Relaxed structures from a DFT study of Al in place of Ga at the 180° domain wall on (10-10) in wurtzite GaN

They can include metastable forms and reference structures, such as a clean host or a free molecule. Learned potentials proposed many of the starting structures, and made any amorphous part.

The defect with the wall at one place (AlGa107N108), relaxed in r2SCAN+rVV10:
216
Lattice="10.3488 0 0 0 9.5308 0 0.0003 1.5883 24.8542" pbc="T T T"
N 2.851 2.295 0.967
Ga 4.83 2.295 0.976
N 8.025 2.295 0.966
Ga 10.005 2.295 0.975
N 2.851 5.472 0.966
Ga 4.83 5.472 0.976
N 8.026 5.472 0.965
Ga 10.005 5.472 0.973
N 2.851 8.649 0.967
Ga 4.831 8.649 0.976
N 8.025 8.649 0.966
Ga 10.005 8.648 0.975
Ga 2.224 0.706 1.846
Ga 7.398 0.706 1.845
Ga 2.224 3.883 1.846
Ga 7.398 3.883 1.845
Ga 2.224 7.06 1.846
Ga 7.398 7.06 1.845
N 0.283 0.706 1.862
N 5.457 0.706 1.863
N 0.283 3.884 1.862
N 5.457 3.883 1.863
N 0.283 7.06 1.862
N 5.457 7.06 1.863
N 2.861 0.706 3.691
Ga 4.808 0.706 3.703
N 8.035 0.706 3.691
Ga 9.982 0.706 3.702
N 2.861 3.883 3.691
Ga 4.808 3.883 3.702
N 8.035 3.883 3.691
Ga 9.982 3.883 3.702
N 2.861 7.06 3.691
Ga 4.808 7.06 3.702
N 8.035 7.06 3.691
Ga 9.982 7.06 3.702
N 0.273 2.295 4.61
Ga 2.22 2.295 4.599
N 5.448 2.295 4.611
Ga 7.395 2.295 4.599
N 0.273 5.472 4.611
Ga 2.22 5.472 4.599
N 5.448 5.472 4.611
Ga 7.395 5.472 4.599
N 0.273 8.648 4.611
Ga 2.22 8.648 4.599
N 5.448 8.648 4.611
Ga 7.395 8.648 4.599
N 2.87 2.295 6.439
N 8.044 2.295 6.439
N 2.87 5.472 6.439
N 8.044 5.472 6.439
N 2.87 8.648 6.439
N 8.044 8.648 6.439
Ga 4.811 2.295 6.456
Ga 9.985 2.295 6.456
Ga 4.811 5.472 6.456
Ga 9.985 5.472 6.457
Ga 4.811 8.648 6.456
Ga 9.985 8.648 6.457
N 0.263 0.706 7.336
Ga 2.243 0.706 7.326
N 5.438 0.706 7.335
Ga 7.418 0.706 7.325
N 0.263 3.883 7.336
Ga 2.243 3.883 7.326
N 5.438 3.883 7.335
Ga 7.418 3.883 7.325
N 0.263 7.06 7.337
Ga 2.243 7.06 7.326
N 5.438 7.06 7.336
Ga 7.418 7.06 7.326
Ga 0.332 0.706 9.279
N 2.311 0.706 9.269
Ga 5.506 0.706 9.278
N 7.486 0.706 9.268
Ga 0.332 3.883 9.279
N 2.311 3.883 9.269
Ga 5.506 3.883 9.278
N 7.486 3.883 9.268
Ga 0.332 7.06 9.281
N 2.311 7.06 9.27
Ga 5.506 7.06 9.279
N 7.486 7.06 9.269
Ga 2.937 2.295 10.149
Ga 8.112 2.295 10.149
Ga 2.937 5.471 10.15
Ga 8.112 5.471 10.15
Ga 2.937 8.649 10.15
Ga 8.112 8.649 10.15
N 4.879 2.295 10.165
N 10.053 2.295 10.167
N 4.879 5.471 10.165
N 10.053 5.471 10.168
N 4.878 8.649 10.165
N 10.053 8.649 10.168
Ga 0.356 2.295 12.004
N 2.302 2.295 11.993
Ga 5.53 2.295 12.002
N 7.476 2.295 11.993
Ga 0.355 5.47 12.006
N 2.301 5.471 11.994
Ga 5.53 5.471 12.002
N 7.476 5.471 11.994
N 2.301 8.649 11.994
Ga 5.53 8.649 12.002
N 7.476 8.649 11.994
Ga 0.355 8.65 12.006
Ga 2.937 3.882 12.91
N 4.888 3.883 12.913
Ga 8.111 3.882 12.91
N 10.062 3.88 12.919
Ga 2.937 7.06 12.908
N 4.887 7.06 12.911
Ga 8.112 7.06 12.909
N 10.062 7.06 12.913
Ga 2.937 10.238 12.91
N 4.888 10.237 12.913
Ga 8.111 10.238 12.91
N 10.062 10.24 12.919
N 2.3 3.883 14.745
Ga 5.525 3.88 14.749
N 7.477 3.88 14.747
Ga 0.352 7.06 14.748
N 2.301 7.06 14.745
Ga 5.526 7.06 14.747
N 7.474 7.06 14.745
N 2.3 10.237 14.745
Ga 5.525 10.24 14.749
N 7.477 10.24 14.747
Ga 0.35 3.877 14.756
Ga 0.35 10.242 14.756
Ga 2.928 2.295 15.669
N 4.879 2.295 15.665
Ga 8.122 2.295 15.665
N 10.078 2.295 15.708
Ga 2.938 5.472 15.661
N 4.888 5.471 15.662
Ga 8.112 5.471 15.661
N 10.061 5.472 15.662
Ga 2.938 8.648 15.661
N 4.888 8.649 15.662
Ga 8.112 8.649 15.661
N 10.061 8.648 15.662
Al 0.346 2.295 17.496
N 2.247 2.295 17.495
Ga 5.524 2.295 17.496
N 7.471 2.295 17.495
Ga 0.349 5.465 17.497
N 2.299 5.472 17.495
Ga 5.525 5.469 17.497
N 7.477 5.469 17.497
N 2.299 8.648 17.495
Ga 0.349 8.655 17.497
Ga 5.525 8.651 17.497
N 7.477 8.651 17.497
N 10.078 3.845 18.389
Ga 2.929 3.876 18.406
N 4.88 3.88 18.41
Ga 8.122 3.879 18.408
Ga 2.939 7.06 18.41
N 4.889 7.06 18.412
Ga 8.113 7.06 18.41
N 10.063 7.06 18.41
Ga 2.928 10.244 18.406
N 4.88 10.239 18.41
Ga 8.123 10.241 18.408
N 10.078 10.275 18.389
Ga 0.349 3.878 20.238
N 2.299 3.882 20.245
Ga 5.523 3.882 20.245
N 7.476 3.882 20.241
Ga 0.35 7.06 20.246
N 2.301 7.06 20.245
Ga 5.524 7.06 20.248
N 7.474 7.06 20.245
Ga 0.348 10.241 20.238
N 2.299 10.237 20.245
Ga 5.523 10.237 20.245
N 7.476 10.237 20.241
Ga 2.942 2.295 21.155
N 4.889 2.295 21.163
Ga 8.116 2.295 21.154
N 10.062 2.295 21.162
Ga 2.943 5.47 21.153
N 4.889 5.471 21.162
Ga 8.117 5.471 21.153
N 10.063 5.468 21.156
Ga 2.942 8.649 21.153
N 4.889 8.649 21.162
Ga 8.117 8.649 21.153
N 10.063 8.652 21.156
Ga 0.35 2.295 23.005
N 2.291 2.295 22.992
Ga 5.524 2.295 23.007
N 7.465 2.295 22.991
Ga 0.35 5.47 23.003
N 2.291 5.471 22.991
Ga 5.524 5.471 23.006
N 7.466 5.471 22.99
Ga 0.35 8.65 23.002
N 2.291 8.649 22.991
Ga 5.524 8.649 23.006
N 7.466 8.649 22.99
Ga 2.918 3.883 23.878
N 4.898 3.883 23.888
Ga 8.093 3.883 23.877
N 10.073 3.883 23.886
Ga 2.918 7.06 23.877
N 4.898 7.06 23.887
Ga 8.093 7.06 23.876
N 10.072 7.06 23.883
Ga 2.918 10.237 23.878
N 4.898 10.237 23.888
Ga 8.093 10.237 23.877
N 10.072 10.237 23.886

The defect with the wall at one place (AlGa107N108), relaxed in r2SCAN+rVV10:
216
Lattice="10.3488 0 0 0 9.5308 0 0.0003 1.5883 24.8542" pbc="T T T"
N 2.858 2.294 0.973
Ga 4.838 2.294 0.983
N 8.033 2.294 0.974
Ga 10.012 2.294 0.985
N 2.858 5.471 0.973
Ga 4.838 5.471 0.982
N 8.033 5.471 0.973
Ga 10.012 5.471 0.983
N 2.859 8.648 0.973
Ga 4.838 8.648 0.982
N 8.033 8.648 0.973
Ga 10.012 8.648 0.983
N 0.291 0.705 1.872
Ga 2.232 0.705 1.854
N 5.465 0.705 1.869
Ga 7.407 0.705 1.854
N 0.291 3.883 1.872
Ga 2.232 3.883 1.854
N 5.465 3.883 1.869
Ga 7.407 3.883 1.854
N 0.291 7.059 1.871
Ga 2.232 7.059 1.853
N 5.465 7.059 1.869
Ga 7.407 7.059 1.853
N 2.868 0.705 3.698
Ga 4.814 0.705 3.707
N 8.043 0.705 3.698
Ga 9.989 0.704 3.71
N 2.868 3.883 3.698
Ga 4.814 3.883 3.707
N 8.043 3.883 3.698
Ga 9.989 3.884 3.71
N 2.868 7.059 3.697
Ga 4.814 7.059 3.706
N 8.042 7.059 3.698
Ga 9.988 7.059 3.708
N 0.282 2.294 4.617
Ga 2.232 2.294 4.613
N 5.457 2.294 4.615
Ga 7.407 2.294 4.612
N 0.282 5.474 4.623
Ga 2.233 5.472 4.614
N 5.456 5.471 4.617
Ga 7.407 5.471 4.614
N 0.282 8.645 4.623
Ga 2.233 8.647 4.614
N 5.456 8.647 4.617
Ga 7.407 8.647 4.614
N 2.869 2.294 6.449
N 8.043 2.294 6.449
N 8.044 5.471 6.45
N 8.044 8.648 6.45
Ga 4.818 2.294 6.451
Ga 9.992 2.294 6.452
N 2.867 5.474 6.451
Ga 4.819 5.473 6.453
Ga 9.994 5.476 6.46
N 2.867 8.645 6.451
Ga 4.818 8.645 6.453
Ga 9.994 8.642 6.46
N 0.283 0.706 7.367
Ga 2.232 0.705 7.365
N 5.456 0.705 7.366
Ga 7.406 0.705 7.365
N 0.283 3.882 7.367
Ga 2.232 3.882 7.365
N 5.456 3.883 7.366
Ga 7.406 3.882 7.365
N 0.266 7.059 7.412
Ga 2.222 7.059 7.37
N 5.465 7.059 7.369
Ga 7.416 7.059 7.374
N 2.867 0.703 9.201
Ga 4.819 0.703 9.202
N 8.044 0.705 9.2
Ga 9.994 0.698 9.201
N 2.867 3.885 9.201
Ga 4.819 3.885 9.202
N 8.045 3.882 9.2
Ga 9.994 3.889 9.201
N 2.873 7.059 9.2
Ga 4.82 7.059 9.2
N 8.097 7.059 9.2
Al 9.998 7.059 9.2
N 0.281 2.294 10.114
Ga 2.231 2.294 10.115
N 5.455 2.294 10.116
Ga 7.405 2.294 10.114
N 0.266 5.509 10.093
Ga 2.221 5.475 10.112
N 5.464 5.473 10.115
Ga 7.415 5.478 10.111
N 0.265 8.61 10.093
Ga 2.221 8.644 10.112
N 5.464 8.645 10.115
Ga 7.415 8.641 10.111
N 2.87 2.294 11.95
N 8.043 2.294 11.949
N 2.868 5.471 11.945
Ga 4.82 5.472 11.949
N 8.045 5.471 11.949
Ga 9.995 5.475 11.943
N 2.868 8.647 11.945
Ga 4.82 8.647 11.949
N 8.045 8.647 11.949
Ga 9.995 8.643 11.943
Ga 4.82 2.294 11.953
Ga 9.993 2.294 11.95
N 0.281 3.886 12.86
Ga 2.227 3.883 12.857
N 5.455 3.883 12.867
Ga 7.401 3.883 12.857
N 0.282 7.059 12.867
Ga 2.227 7.059 12.858
N 5.455 7.059 12.867
Ga 7.401 7.059 12.859
N 0.281 10.233 12.86
Ga 2.227 10.235 12.857
N 5.455 10.235 12.867
Ga 7.401 10.235 12.857
N 2.878 3.883 14.694
Ga 4.82 3.883 14.711
N 8.053 3.883 14.695
Ga 9.994 3.884 14.707
N 2.879 7.059 14.695
Ga 4.82 7.059 14.711
N 8.053 7.059 14.696
Ga 9.994 7.059 14.71
N 2.878 10.236 14.694
Ga 4.82 10.236 14.711
N 8.053 10.236 14.695
Ga 9.994 10.235 14.707
N 0.272 2.294 15.587
Ga 2.251 2.294 15.58
N 5.446 2.294 15.591
Ga 7.426 2.294 15.581
N 0.272 5.471 15.591
Ga 2.251 5.471 15.582
N 5.446 5.471 15.592
Ga 7.426 5.471 15.582
N 0.272 8.648 15.591
Ga 2.251 8.648 15.582
N 5.446 8.648 15.592
Ga 7.426 8.648 15.582
Ga 0.338 2.294 17.532
N 2.318 2.294 17.523
Ga 5.514 2.294 17.534
N 7.493 2.294 17.524
Ga 0.339 5.471 17.534
N 2.319 5.471 17.524
Ga 5.514 5.471 17.535
N 7.493 5.471 17.525
Ga 0.339 8.648 17.534
N 2.319 8.648 17.524
Ga 5.513 8.648 17.535
N 7.493 8.648 17.525
Ga 2.946 3.882 18.403
N 4.887 3.882 18.421
Ga 8.12 3.882 18.404
N 10.061 3.882 18.42
Ga 2.946 7.059 18.404
N 4.887 7.059 18.422
Ga 8.12 7.059 18.404
N 10.061 7.059 18.421
Ga 2.946 10.236 18.403
N 4.887 10.236 18.421
Ga 8.12 10.236 18.404
N 10.061 10.237 18.42
N 2.309 3.882 20.249
N 7.484 3.882 20.249
N 2.309 7.059 20.249
N 7.484 7.059 20.25
N 2.309 10.236 20.249
N 7.484 10.236 20.249
Ga 0.362 3.882 20.26
Ga 5.536 3.882 20.261
Ga 0.362 7.059 20.261
Ga 5.536 7.059 20.261
Ga 0.362 10.237 20.26
Ga 5.536 10.236 20.261
Ga 2.949 2.294 21.157
N 4.896 2.294 21.169
Ga 8.124 2.294 21.158
N 10.071 2.294 21.169
Ga 2.949 5.471 21.157
N 4.896 5.471 21.169
Ga 8.124 5.471 21.158
N 10.071 5.471 21.169
Ga 2.949 8.648 21.157
N 4.896 8.648 21.169
Ga 8.124 8.648 21.158
N 10.071 8.648 21.169
Ga 0.359 2.294 23.015
N 2.3 2.294 22.997
Ga 5.534 2.294 23.015
N 7.474 2.294 22.998
Ga 0.359 5.471 23.015
N 2.3 5.471 22.997
Ga 5.534 5.471 23.015
N 7.474 5.471 22.997
Ga 0.359 8.648 23.015
N 2.3 8.648 22.997
Ga 5.534 8.648 23.014
N 7.474 8.648 22.997
Ga 2.926 3.882 23.884
N 4.906 3.882 23.894
Ga 8.101 3.882 23.885
N 10.081 3.882 23.896
Ga 2.926 7.059 23.884
N 4.906 7.059 23.894
Ga 8.101 7.059 23.884
N 10.081 7.059 23.894
Ga 2.926 10.236 23.884
N 4.906 10.236 23.894
Ga 8.101 10.236 23.884
N 10.081 10.236 23.894

The defect with the wall at one place (AlGa107N108), relaxed in r2SCAN+rVV10:
216
Lattice="10.3488 0 0 0 9.5308 0 0.0003 1.5883 24.8542" pbc="T T T"
N 2.849 2.295 0.968
Ga 4.829 2.295 0.978
N 8.024 2.295 0.967
Ga 10.004 2.295 0.978
N 2.849 5.472 0.968
Ga 4.829 5.472 0.978
N 8.024 5.472 0.967
Ga 10.004 5.472 0.978
N 2.849 8.649 0.967
Ga 4.829 8.649 0.977
N 8.024 8.649 0.967
Ga 10.004 8.649 0.977
Ga 2.222 0.707 1.847
Ga 7.397 0.707 1.847
Ga 2.222 3.883 1.847
Ga 7.397 3.883 1.847
Ga 2.222 7.06 1.847
Ga 7.397 7.06 1.846
N 0.281 0.707 1.865
N 5.456 0.707 1.864
N 0.281 3.884 1.866
N 5.456 3.883 1.865
N 0.281 7.06 1.864
N 5.456 7.06 1.864
N 2.859 0.706 3.692
Ga 4.806 0.707 3.704
N 8.033 0.707 3.692
Ga 9.981 0.706 3.704
N 2.859 3.883 3.693
Ga 4.806 3.883 3.704
N 8.034 3.883 3.693
Ga 9.981 3.883 3.706
N 2.859 7.06 3.692
Ga 4.806 7.06 3.703
N 8.033 7.06 3.692
Ga 9.98 7.06 3.704
N 0.272 2.294 4.614
Ga 2.219 2.295 4.601
N 5.446 2.295 4.612
Ga 7.393 2.295 4.6
N 0.272 5.473 4.614
Ga 2.219 5.472 4.601
N 5.446 5.472 4.612
Ga 7.393 5.472 4.6
N 0.272 8.649 4.613
Ga 2.219 8.649 4.601
N 5.446 8.649 4.612
Ga 7.393 8.649 4.6
N 2.868 2.294 6.44
N 8.043 2.295 6.44
N 2.868 5.473 6.44
N 8.043 5.472 6.44
N 2.868 8.649 6.44
N 8.043 8.649 6.439
Ga 4.809 2.294 6.457
Ga 9.984 2.294 6.46
Ga 4.809 5.473 6.457
Ga 9.984 5.473 6.46
Ga 4.809 8.649 6.457
Ga 9.983 8.649 6.458
N 0.26 0.704 7.343
Ga 2.24 0.706 7.328
N 5.437 0.706 7.337
Ga 7.416 0.706 7.326
N 0.262 3.883 7.337
Ga 2.242 3.883 7.326
N 5.436 3.883 7.335
Ga 7.416 3.883 7.325
N 0.26 7.063 7.343
Ga 2.24 7.061 7.328
N 5.437 7.061 7.337
Ga 7.416 7.061 7.326
Ga 0.331 0.701 9.287
N 2.31 0.706 9.27
Ga 5.505 0.704 9.28
N 7.487 0.703 9.269
Ga 0.331 3.883 9.279
N 2.311 3.883 9.268
Ga 5.505 3.883 9.278
N 7.484 3.883 9.268
Ga 0.331 7.066 9.287
N 2.31 7.06 9.27
Ga 5.505 7.063 9.28
N 7.487 7.064 9.269
Ga 2.937 2.295 10.149
Ga 8.111 2.295 10.147
Ga 2.937 5.472 10.149
Ga 8.111 5.472 10.147
N 4.879 2.294 10.164
N 10.051 2.295 10.164
N 4.879 5.473 10.164
N 10.051 5.472 10.164
Ga 2.927 8.649 10.158
N 4.87 8.649 10.167
Ga 8.121 8.649 10.152
N 10.069 8.649 10.21
Ga 0.353 2.288 12.001
N 2.3 2.295 11.992
Ga 5.529 2.292 12.001
N 7.477 2.292 11.993
Ga 0.353 5.479 12.001
N 2.3 5.472 11.992
Ga 5.529 5.474 12.001
N 7.477 5.475 11.993
Al 0.349 8.649 12
N 2.246 8.649 11.993
Ga 5.529 8.649 12
N 7.472 8.649 11.991
Ga 2.937 3.883 12.906
N 4.888 3.883 12.908
Ga 8.111 3.883 12.906
N 10.062 3.883 12.907
Ga 2.926 7.067 12.902
N 4.879 7.063 12.907
Ga 8.12 7.064 12.904
N 10.077 7.098 12.886
Ga 2.926 10.23 12.902
N 4.879 10.235 12.907
Ga 8.12 10.234 12.904
N 10.077 10.2 12.886
Ga 0.352 3.883 14.742
N 2.301 3.883 14.742
Ga 5.526 3.883 14.744
N 7.475 3.883 14.742
Ga 0.35 7.065 14.734
N 2.3 7.061 14.742
Ga 5.525 7.061 14.741
N 7.476 7.061 14.738
Ga 0.35 10.233 14.734
N 2.3 10.237 14.742
Ga 5.525 10.237 14.741
N 7.476 10.237 14.738
Ga 2.938 2.294 15.657
N 4.888 2.294 15.659
Ga 8.112 2.294 15.657
N 10.062 2.291 15.653
Ga 2.938 5.473 15.657
N 4.888 5.473 15.659
Ga 8.112 5.473 15.657
N 10.062 5.475 15.653
Ga 2.938 8.649 15.659
N 4.888 8.649 15.659
Ga 8.112 8.649 15.658
N 10.061 8.649 15.659
Ga 0.351 2.293 17.49
N 2.3 2.295 17.492
Ga 5.525 2.295 17.494
N 7.475 2.294 17.492
Ga 0.351 5.473 17.49
N 2.3 5.472 17.492
Ga 5.525 5.472 17.494
N 7.475 5.472 17.492
Ga 0.351 8.649 17.493
N 2.3 8.649 17.494
Ga 5.525 8.649 17.494
N 7.474 8.649 17.493
Ga 2.938 3.883 18.408
N 4.888 3.883 18.41
Ga 8.113 3.883 18.408
N 10.062 3.883 18.407
Ga 2.938 7.06 18.409
N 4.888 7.06 18.411
Ga 8.113 7.06 18.409
N 10.062 7.06 18.41
Ga 2.938 10.237 18.409
N 4.888 10.237 18.411
Ga 8.113 10.237 18.409
N 10.062 10.237 18.41
Ga 0.349 3.883 20.245
N 2.3 3.883 20.244
Ga 5.524 3.883 20.247
N 7.474 3.883 20.243
Ga 0.349 7.06 20.247
N 2.3 7.06 20.245
Ga 5.524 7.06 20.248
N 7.474 7.06 20.244
Ga 0.349 10.237 20.247
N 2.3 10.237 20.245
Ga 5.524 10.237 20.248
N 7.474 10.237 20.244
Ga 2.942 2.295 21.154
N 4.888 2.295 21.163
Ga 8.116 2.295 21.154
N 10.062 2.295 21.162
Ga 2.942 5.472 21.154
N 4.888 5.472 21.163
Ga 8.116 5.472 21.154
N 10.062 5.471 21.162
Ga 2.942 8.649 21.155
N 4.888 8.649 21.164
Ga 8.116 8.649 21.155
N 10.062 8.649 21.163
Ga 0.349 2.295 23.007
N 2.29 2.295 22.992
Ga 5.524 2.295 23.008
N 7.465 2.295 22.992
Ga 0.349 5.472 23.007
N 2.29 5.472 22.992
Ga 5.524 5.472 23.008
N 7.465 5.472 22.992
Ga 0.349 8.649 23.008
N 2.29 8.649 22.992
Ga 5.524 8.649 23.008
N 7.465 8.649 22.992
Ga 2.918 3.883 23.879
N 4.897 3.883 23.889
Ga 8.092 3.883 23.879
N 10.072 3.883 23.889
Ga 2.918 7.06 23.879
N 4.897 7.06 23.889
Ga 8.092 7.06 23.878
N 10.072 7.06 23.889
Ga 2.918 10.237 23.878
N 4.897 10.237 23.889
Ga 8.092 10.237 23.878
N 10.072 10.237 23.888

The defect with the wall at one place (AlGa107N108), relaxed in r2SCAN+rVV10:
216
Lattice="10.3488 0 0 0 9.5308 0 0.0003 1.5883 24.8542" pbc="T T T"
N 2.849 2.295 0.968
Ga 4.829 2.295 0.977
N 8.024 2.295 0.967
Ga 10.003 2.295 0.978
N 2.849 5.471 0.968
Ga 4.829 5.472 0.977
N 8.024 5.472 0.967
Ga 10.003 5.471 0.978
N 2.849 8.649 0.968
Ga 4.829 8.649 0.977
N 8.024 8.649 0.967
Ga 10.003 8.649 0.977
Ga 2.222 0.706 1.848
Ga 7.397 0.706 1.847
Ga 2.222 3.883 1.849
Ga 7.397 3.883 1.848
Ga 2.222 7.06 1.848
Ga 7.397 7.06 1.847
N 0.281 0.706 1.865
N 5.456 0.706 1.864
N 0.281 3.883 1.866
N 5.456 3.883 1.865
N 0.281 7.06 1.865
N 5.456 7.06 1.864
N 2.858 0.706 3.693
Ga 4.804 0.706 3.702
N 8.032 0.706 3.692
Ga 9.978 0.706 3.703
N 2.857 3.883 3.694
Ga 4.804 3.883 3.702
N 8.032 3.883 3.692
Ga 9.979 3.883 3.704
N 2.858 7.06 3.693
Ga 4.804 7.06 3.702
N 8.032 7.06 3.692
Ga 9.978 7.06 3.702
N 0.271 2.294 4.614
Ga 2.221 2.294 4.608
N 5.445 2.295 4.612
Ga 7.396 2.295 4.606
N 0.271 5.473 4.614
Ga 2.221 5.472 4.608
N 5.445 5.472 4.612
Ga 7.396 5.472 4.606
N 0.271 8.649 4.613
Ga 2.221 8.649 4.608
N 5.445 8.649 4.612
Ga 7.396 8.649 4.606
N 2.857 2.293 6.447
Ga 4.808 2.295 6.449
N 8.033 2.294 6.444
N 2.857 5.473 6.447
Ga 4.808 5.472 6.449
N 8.033 5.472 6.444
N 2.857 8.649 6.446
Ga 4.808 8.649 6.449
N 8.031 8.649 6.444
Ga 9.983 2.293 6.453
Ga 9.983 5.473 6.453
Ga 9.982 8.649 6.451
N 0.269 0.703 7.37
Ga 2.215 0.705 7.357
N 5.443 0.706 7.364
Ga 7.389 0.706 7.353
N 0.27 3.883 7.364
Ga 2.216 3.883 7.355
N 5.444 3.883 7.363
Ga 7.391 3.883 7.353
N 0.269 7.063 7.37
Ga 2.215 7.062 7.357
N 5.443 7.06 7.364
Ga 7.389 7.06 7.353
N 2.862 0.701 9.198
Ga 4.805 0.705 9.209
N 8.042 0.706 9.189
Ga 9.983 0.7 9.216
N 2.868 3.883 9.192
Ga 4.81 3.883 9.208
N 8.042 3.883 9.19
Ga 9.983 3.883 9.209
N 2.862 7.065 9.198
Ga 4.805 7.061 9.209
N 8.041 7.061 9.189
Ga 9.983 7.067 9.216
N 0.26 2.294 10.087
Ga 2.239 2.296 10.079
N 5.436 2.294 10.087
Ga 7.416 2.294 10.075
N 0.26 5.472 10.087
Ga 2.24 5.47 10.079
N 5.436 5.473 10.087
Ga 7.416 5.473 10.075
N 0.239 8.649 10.134
Ga 2.227 8.649 10.09
N 5.434 8.649 10.086
Ga 7.413 8.649 10.074
Ga 0.33 2.287 12.03
N 2.311 2.295 12.021
Ga 5.507 2.292 12.029
N 7.489 2.291 12.018
Ga 0.33 5.48 12.03
N 2.311 5.472 12.021
Ga 5.507 5.474 12.029
N 7.489 5.475 12.018
Al 0.349 8.649 12.02
N 2.261 8.649 12.037
Ga 5.508 8.649 12.028
N 7.484 8.649 12.015
Ga 2.939 3.883 12.898
N 4.881 3.883 12.913
Ga 8.113 3.883 12.897
N 10.054 3.883 12.912
Ga 2.932 7.064 12.899
N 4.873 7.063 12.912
Ga 8.126 7.065 12.892
N 10.074 7.101 12.887
Ga 2.932 10.234 12.899
N 4.873 10.234 12.912
Ga 8.127 10.232 12.892
N 10.074 10.196 12.887
Ga 0.358 3.883 14.748
N 2.304 3.883 14.743
N 7.478 3.883 14.741
Ga 0.356 7.065 14.739
N 2.303 7.06 14.745
Ga 5.533 7.061 14.747
N 7.481 7.061 14.735
Ga 0.357 10.232 14.739
N 2.303 10.238 14.745
Ga 5.533 10.236 14.747
N 7.481 10.236 14.735
Ga 5.532 3.883 14.75
Ga 2.94 2.294 15.657
N 4.891 2.294 15.659
Ga 8.114 2.294 15.653
N 10.065 2.291 15.652
Ga 2.94 5.472 15.657
N 4.891 5.473 15.659
Ga 8.114 5.473 15.653
N 10.065 5.476 15.652
Ga 2.94 8.649 15.658
N 4.891 8.649 15.659
Ga 8.114 8.649 15.655
N 10.064 8.649 15.659
Ga 0.354 2.293 17.491
N 2.303 2.295 17.493
Ga 5.528 2.294 17.495
N 7.478 2.294 17.491
Ga 0.353 5.473 17.491
N 2.303 5.472 17.493
Ga 5.528 5.472 17.495
N 7.478 5.472 17.491
Ga 0.354 8.649 17.493
N 2.303 8.649 17.494
Ga 5.528 8.649 17.495
N 7.477 8.649 17.491
Ga 2.94 3.883 18.409
N 4.89 3.883 18.41
Ga 8.115 3.883 18.406
N 10.065 3.883 18.406
Ga 2.94 7.06 18.409
N 4.89 7.06 18.411
Ga 8.115 7.06 18.408
N 10.064 7.06 18.41
Ga 2.94 10.237 18.409
N 4.89 10.237 18.411
Ga 8.115 10.237 18.408
N 10.064 10.237 18.41
Ga 0.351 3.883 20.245
N 2.301 3.883 20.244
Ga 5.525 3.883 20.247
N 7.476 3.883 20.243
Ga 0.351 7.06 20.247
N 2.301 7.06 20.245
Ga 5.525 7.06 20.248
N 7.476 7.06 20.244
Ga 0.351 10.237 20.247
N 2.301 10.237 20.245
Ga 5.525 10.237 20.248
N 7.476 10.237 20.244
Ga 2.943 2.295 21.155
N 4.889 2.295 21.163
Ga 8.118 2.295 21.154
N 10.064 2.295 21.162
Ga 2.943 5.471 21.155
N 4.889 5.471 21.163
Ga 8.117 5.471 21.154
N 10.064 5.471 21.162
Ga 2.943 8.649 21.155
N 4.889 8.649 21.163
Ga 8.118 8.649 21.154
N 10.064 8.649 21.163
Ga 0.35 2.295 23.007
N 2.291 2.295 22.992
Ga 5.524 2.295 23.008
N 7.466 2.295 22.991
Ga 0.35 5.471 23.007
N 2.291 5.472 22.992
Ga 5.524 5.471 23.008
N 7.466 5.471 22.991
Ga 0.35 8.649 23.008
N 2.291 8.649 22.992
Ga 5.524 8.649 23.008
N 7.466 8.649 22.991
Ga 2.918 3.883 23.879
N 4.897 3.883 23.889
Ga 8.092 3.883 23.878
N 10.072 3.883 23.889
Ga 2.918 7.06 23.879
N 4.898 7.06 23.889
Ga 8.092 7.06 23.878
N 10.072 7.06 23.889
Ga 2.918 10.237 23.879
N 4.897 10.237 23.889
Ga 8.092 10.237 23.878
N 10.072 10.237 23.888
